Relaxed point defects in GaSe (P63mc)

Each is one defect in a periodic cell, named by the atoms that it adds and removes. Nearby atoms may have rearranged, and its site needn't be the most stable one. Unless it was free, the lattice is the bulk crystal's, which may come from another functional.

Pt in place of one Se atom (Ga72PtSe71, charge -2), relaxed in r2SCAN+rVV10:
144
Lattice="11.264 0 0 5.632 9.7549 0 0 0 32.175" pbc="T T T"
Ga 5.604 3.219 2.421
Ga 9.361 3.216 2.42
Ga 13.114 3.217 2.422
Ga 7.482 6.465 2.418
Ga 11.242 6.472 2.419
Ga 14.992 6.468 2.416
Ga 9.36 9.735 2.422
Ga 13.117 9.734 2.422
Ga 16.867 9.725 2.42
Se 1.845 1.052 3.598
Se 5.608 1.056 3.599
Se 9.367 1.054 3.599
Se 3.727 4.304 3.592
Se 7.485 4.3 3.591
Se 11.237 4.303 3.592
Se 5.607 7.555 3.585
Se 9.358 7.559 3.583
Se 13.12 7.561 3.585
Se 3.761 0.009 6.946
Se 7.512 0.008 6.949
Se 1.882 3.257 6.947
Se 5.637 3.257 6.946
Se 3.759 6.51 6.946
Se 7.515 6.514 6.949
Se 0.006 0.008 6.951
Se 9.394 3.259 6.951
Se 11.269 6.514 6.951
Ga 3.759 2.174 8.115
Ga 7.512 2.174 8.116
Ga 11.27 2.175 8.118
Ga 5.636 5.423 8.114
Ga 9.391 5.427 8.115
Ga 13.146 5.424 8.113
Ga 7.517 8.681 8.115
Ga 11.266 8.682 8.12
Ga 15.02 8.676 8.113
Ga 15.017 8.674 10.549
Ga 3.755 2.172 10.552
Ga 7.509 2.171 10.553
Ga 11.266 2.173 10.552
Ga 5.633 5.423 10.552
Ga 9.39 5.425 10.552
Ga 13.142 5.424 10.55
Ga 7.515 8.676 10.55
Ga 11.265 8.677 10.557
Se 0.003 0.003 11.705
Se 3.756 0.008 11.717
Se 7.514 0.005 11.716
Se 5.633 3.256 11.712
Se 9.389 3.258 11.709
Se 13.143 3.258 11.712
Se 7.513 6.51 11.711
Se 11.267 6.509 11.714
Se 15.018 6.509 11.712
Se 11.249 2.177 15.042
Se 5.626 5.414 15.045
Se 11.263 8.691 15.044
Se 3.717 2.202 15.133
Se 7.511 2.194 15.101
Se 9.4 5.426 15.085
Se 13.123 5.404 15.121
Se 7.485 8.701 15.123
Se 15.035 8.688 15.129
Ga 3.768 0.013 16.246
Ga 7.495 0.019 16.241
Ga 3.76 6.49 16.236
Ga 7.503 6.498 16.215
Ga 11.26 0.079 16.329
Ga 5.626 3.267 16.265
Ga 9.414 3.258 16.319
Ga 11.259 6.544 16.253
Ga 13.066 3.237 16.352
Ga 7.509 6.485 18.629
Ga 3.761 0.017 18.67
Ga 7.506 0.024 18.666
Ga 5.626 3.252 18.698
Ga 3.749 6.476 18.653
Ga 11.259 6.558 18.682
Ga 11.281 0.175 18.798
Ga 9.685 3.213 18.769
Ga 12.809 3.174 18.812
Se 3.681 2.182 19.799
Se 7.573 2.187 19.788
Se 5.633 5.43 19.815
Se 13.116 5.438 19.809
Se 9.385 5.462 19.784
Se 7.533 8.637 19.753
Se 11.267 8.717 19.832
Se 15.003 8.651 19.768
Pt 11.212 2.074 20.292
Se 11.325 0.348 22.34
Se 3.794 0.026 22.929
Se 7.546 0.01 22.929
Se 5.66 3.307 22.938
Se 9.413 3.322 22.885
Se 13.188 3.349 22.928
Se 3.799 6.568 22.91
Se 7.491 6.602 22.912
Se 11.279 6.55 22.935
Ga 9.55 1.049 23.917
Ga 1.814 1.104 23.919
Ga 5.675 1.131 24.059
Ga 11.282 4.379 24.059
Ga 3.817 4.458 24.09
Ga 7.518 4.466 24.055
Ga 9.376 7.607 24.069
Ga 13.192 7.59 24.071
Ga 5.617 7.898 24.074
Ga 1.808 0.998 26.374
Ga 9.526 0.991 26.372
Ga 5.668 1.108 26.473
Ga 11.288 4.325 26.486
Ga 3.764 4.354 26.518
Ga 7.567 4.364 26.499
Ga 5.661 7.311 26.484
Ga 13.187 7.544 26.503
Ga 9.388 7.56 26.503
Se 3.751 0.024 27.572
Se 7.578 0.009 27.566
Se 1.883 3.162 27.59
Se 9.436 3.157 27.585
Se 5.67 3.265 27.648
Se 5.669 9.628 27.626
Se 11.281 6.497 27.652
Se 7.634 6.444 27.802
Se 14.945 6.441 27.8
Se 1.857 1.042 31.006
Se 5.613 1.047 30.997
Se 9.365 1.048 30.997
Se 3.733 4.288 31.007
Se 7.49 4.292 31.001
Se 11.24 4.294 30.999
Se 5.611 7.549 31.011
Se 9.365 7.549 31.006
Se 13.122 7.555 31.003
Ga 5.613 3.21 32.161
Ga 9.364 3.21 32.159
Ga 13.114 3.21 32.161
Ga 3.729 6.459 32.156
Ga 7.488 6.456 32.158
Ga 11.247 6.464 32.159
Ga 9.374 9.717 32.162
Ga 13.12 9.721 32.162
Ga 16.869 9.721 32.159

Pt in place of one Se atom (Ga72PtSe71), loosely relaxed in r2SCAN+rVV10:
144
Lattice="11.264 0 0 5.632 9.7549 0 0 0 32.175" pbc="T T T"
Ga 5.611 3.231 0.117
Ga 9.361 3.224 0.119
Ga 13.122 3.232 0.122
Ga 7.47 6.494 0.123
Ga 11.25 6.493 0.116
Ga 14.999 6.495 0.122
Ga 9.36 9.746 0.123
Ga 13.125 9.74 0.12
Ga 16.874 9.74 0.096
Ga 5.61 3.232 2.545
Ga 11.249 6.491 2.544
Ga 16.871 9.742 2.525
Ga 9.369 3.225 2.554
Ga 13.12 3.23 2.556
Ga 7.477 6.495 2.557
Ga 15.002 6.496 2.558
Ga 9.361 9.746 2.557
Ga 13.128 9.738 2.557
Se 1.834 1.057 3.733
Se 5.616 1.069 3.707
Se 9.39 1.057 3.74
Se 3.735 4.322 3.703
Se 7.492 4.32 3.703
Se 11.245 4.322 3.702
Se 5.612 7.605 3.74
Se 9.366 7.573 3.699
Se 13.124 7.574 3.71
Pt 16.89 9.749 6.585
Se 5.64 3.256 6.844
Se 3.739 0.005 6.86
Se 7.535 0.002 6.859
Se 1.872 3.236 6.862
Se 9.401 3.243 6.876
Se 3.769 6.522 6.861
Se 7.509 6.519 6.879
Se 11.272 6.508 6.851
Ga 11.268 2.006 7.965
Ga 3.764 2.174 8.001
Ga 7.51 2.173 8.002
Ga 5.637 5.415 8.004
Ga 9.398 5.423 8.012
Ga 13.141 5.42 8.01
Ga 11.266 8.67 8.01
Ga 15.153 8.746 7.968
Ga 7.376 8.756 7.966
Ga 11.266 2.115 10.414
Ga 3.76 2.167 10.429
Ga 7.502 2.169 10.428
Ga 5.631 5.411 10.431
Ga 9.394 5.421 10.434
Ga 13.133 5.426 10.436
Ga 7.465 8.697 10.415
Ga 11.265 8.66 10.437
Ga 15.057 8.69 10.415
Se 9.4 3.243 11.567
Se 13.133 3.245 11.568
Se 5.632 3.25 11.606
Se 7.512 6.517 11.568
Se 11.263 6.503 11.611
Se 15.02 6.514 11.575
Se 9.377 9.749 11.572
Se 13.153 9.75 11.572
Se 16.894 9.753 11.657
Se 3.77 2.182 14.928
Se 7.535 2.187 14.939
Se 11.289 2.182 14.926
Se 5.657 5.441 14.935
Se 9.403 5.434 14.932
Se 13.164 5.437 14.93
Se 7.531 8.691 14.924
Se 11.285 8.691 14.927
Se 15.041 8.691 14.934
Ga 0.028 0.019 16.09
Ga 3.774 0.015 16.088
Ga 7.531 0.015 16.09
Ga 1.897 3.269 16.088
Ga 5.647 3.269 16.084
Ga 9.422 3.267 16.091
Ga 3.776 6.525 16.089
Ga 7.534 6.533 16.09
Ga 11.284 6.523 16.081
Ga 0.024 0.019 18.524
Ga 3.778 0.018 18.523
Ga 7.532 0.014 18.524
Ga 1.901 3.272 18.522
Ga 5.648 3.27 18.517
Ga 9.418 3.268 18.523
Ga 3.775 6.523 18.523
Ga 7.532 6.528 18.524
Ga 11.289 6.524 18.516
Se 3.776 2.186 19.689
Se 7.53 2.188 19.68
Se 11.29 2.185 19.691
Se 5.653 5.436 19.685
Se 9.41 5.437 19.683
Se 13.161 5.438 19.688
Se 7.532 8.691 19.69
Se 11.286 8.687 19.688
Se 15.04 8.687 19.689
Se 1.874 3.247 23.041
Se 5.628 3.246 23.043
Se 9.383 3.247 23.042
Se 3.751 6.499 23.042
Se 7.506 6.498 23.042
Se 11.26 6.498 23.041
Se 9.383 9.75 23.041
Se 13.138 9.749 23.041
Se 5.63 9.751 23.045
Ga 1.879 1.082 24.202
Ga 5.63 1.078 24.202
Ga 9.384 1.08 24.201
Ga 3.752 4.333 24.201
Ga 7.507 4.332 24.202
Ga 11.262 4.333 24.201
Ga 5.63 7.583 24.201
Ga 9.385 7.584 24.201
Ga 13.139 7.583 24.202
Ga 1.882 1.085 26.636
Ga 5.634 1.083 26.637
Ga 9.386 1.084 26.635
Ga 3.757 4.336 26.636
Ga 7.509 4.334 26.638
Ga 11.264 4.336 26.635
Ga 5.634 7.585 26.635
Ga 9.388 7.586 26.635
Ga 13.143 7.587 26.636
Se 5.631 3.249 27.8
Se 9.386 3.25 27.798
Se 1.877 3.251 27.797
Se 3.755 6.502 27.798
Se 7.509 6.501 27.798
Se 11.264 6.502 27.799
Se 5.632 9.753 27.793
Se 9.388 9.752 27.798
Se 13.142 9.753 27.799
Se 1.86 1.073 31.125
Se 5.613 1.065 31.138
Se 9.363 1.067 31.122
Se 3.736 4.325 31.142
Se 7.489 4.325 31.141
Se 11.242 4.321 31.145
Se 5.606 7.573 31.12
Se 9.362 7.573 31.149
Se 13.126 7.576 31.132

Pt in place of one Se atom (Ga72PtSe71, charge -1, atomic moments summing to 0.5 μB), loosely relaxed in r2SCAN+rVV10:
144
Lattice="11.264 0 0 5.632 9.7549 0 0 0 32.175" pbc="T T T"
Ga 11.251 6.448 0.149
Ga 1.861 3.163 0.164
Ga 5.621 3.19 0.151
Ga 9.372 3.172 0.18
Ga 3.737 6.444 0.159
Ga 7.496 6.44 0.158
Ga 5.603 9.688 0.155
Ga 9.363 9.685 0.16
Ga 13.119 9.691 0.157
Ga 1.849 3.173 2.598
Ga 5.618 3.197 2.573
Ga 9.374 3.171 2.615
Ga 7.493 6.447 2.588
Ga 3.746 6.452 2.588
Ga 11.257 6.46 2.571
Ga 5.604 9.692 2.583
Ga 9.357 9.695 2.592
Ga 13.137 9.725 2.589
Se 5.609 1.029 3.721
Se 3.734 4.277 3.718
Se 7.492 4.277 3.731
Se 11.251 4.289 3.73
Se 9.375 7.528 3.73
Se 13.131 7.545 3.719
Se 1.824 1.004 3.785
Se 9.413 1.012 3.822
Se 5.625 7.548 3.77
Pt 11.277 0.085 6.453
Se 3.715 0.018 6.847
Se 7.539 0.035 6.844
Se 5.618 3.26 6.819
Se 9.369 3.342 6.844
Se 13.142 3.306 6.84
Se 7.524 6.507 6.848
Se 11.268 6.546 6.837
Se 15.028 6.545 6.829
Ga 11.224 2.059 7.842
Ga 5.635 5.431 7.947
Ga 7.275 8.745 7.87
Ga 15.25 8.806 7.865
Ga 3.731 2.187 7.969
Ga 7.519 2.217 7.957
Ga 9.389 5.469 8.009
Ga 13.145 5.47 7.989
Ga 11.26 8.713 7.979
Ga 11.249 2.179 10.306
Ga 7.462 8.727 10.321
Ga 15.083 8.755 10.311
Ga 3.738 2.197 10.39
Ga 7.491 2.222 10.38
Ga 5.626 5.445 10.372
Ga 9.391 5.47 10.424
Ga 13.132 5.472 10.411
Ga 11.263 8.707 10.403
Se 3.735 0.027 11.539
Se 7.542 0.037 11.51
Se 9.39 3.283 11.537
Se 13.118 3.288 11.531
Se 7.491 6.557 11.537
Se 15.03 6.585 11.512
Se 11.269 0.06 11.582
Se 5.614 3.289 11.564
Se 11.267 6.554 11.602
Se 3.784 2.203 14.92
Se 7.534 2.201 14.924
Se 11.291 2.204 14.923
Se 5.659 5.452 14.915
Se 9.411 5.452 14.917
Se 13.173 5.453 14.919
Se 7.539 8.704 14.921
Se 11.293 8.707 14.921
Se 15.045 8.703 14.918
Ga 0.029 0.034 16.076
Ga 3.783 0.035 16.077
Ga 7.542 0.032 16.079
Ga 1.907 3.288 16.077
Ga 5.659 3.292 16.079
Ga 9.415 3.289 16.078
Ga 3.787 6.538 16.077
Ga 7.536 6.537 16.076
Ga 11.293 6.537 16.074
Ga 0.031 0.032 18.512
Ga 3.782 0.031 18.511
Ga 7.543 0.029 18.512
Ga 1.906 3.287 18.513
Ga 5.658 3.29 18.511
Ga 9.419 3.288 18.512
Ga 3.785 6.538 18.513
Ga 7.539 6.538 18.512
Ga 11.292 6.535 18.512
Se 3.783 2.2 19.677
Se 7.536 2.2 19.672
Se 11.292 2.2 19.679
Se 5.66 5.451 19.68
Se 9.413 5.451 19.682
Se 13.17 5.453 19.681
Se 7.538 8.702 19.681
Se 11.292 8.703 19.677
Se 15.048 8.703 19.681
Se 11.258 6.494 23.044
Se 15.002 6.495 23.046
Se 13.132 9.742 23.048
Se 5.623 3.243 23.054
Se 9.378 3.245 23.057
Se 13.134 3.244 23.06
Se 7.501 6.494 23.055
Se 9.383 9.741 23.051
Se 16.885 9.744 23.058
Ga 1.877 1.07 24.214
Ga 5.629 1.074 24.215
Ga 9.373 1.074 24.216
Ga 3.75 4.334 24.217
Ga 7.501 4.328 24.219
Ga 11.257 4.335 24.215
Ga 5.617 7.574 24.214
Ga 9.386 7.575 24.213
Ga 13.131 7.579 24.217
Ga 1.879 1.064 26.646
Ga 3.748 4.325 26.65
Ga 11.257 4.329 26.646
Ga 5.624 7.577 26.649
Ga 9.382 7.576 26.647
Ga 5.626 1.069 26.65
Ga 9.378 1.069 26.652
Ga 7.503 4.323 26.652
Ga 13.133 7.576 26.653
Se 1.867 3.235 27.805
Se 5.624 3.238 27.811
Se 9.382 3.24 27.809
Se 3.748 6.49 27.812
Se 7.502 6.492 27.808
Se 11.254 6.49 27.814
Se 5.628 9.744 27.809
Se 9.381 9.739 27.815
Se 13.133 9.742 27.816
Se 13.13 7.525 31.148
Se 1.855 1.009 31.158
Se 5.607 1.021 31.164
Se 9.368 1.021 31.158
Se 3.732 4.272 31.175
Se 7.507 4.271 31.171
Se 11.25 4.265 31.182
Se 5.618 7.521 31.162
Se 9.37 7.526 31.154
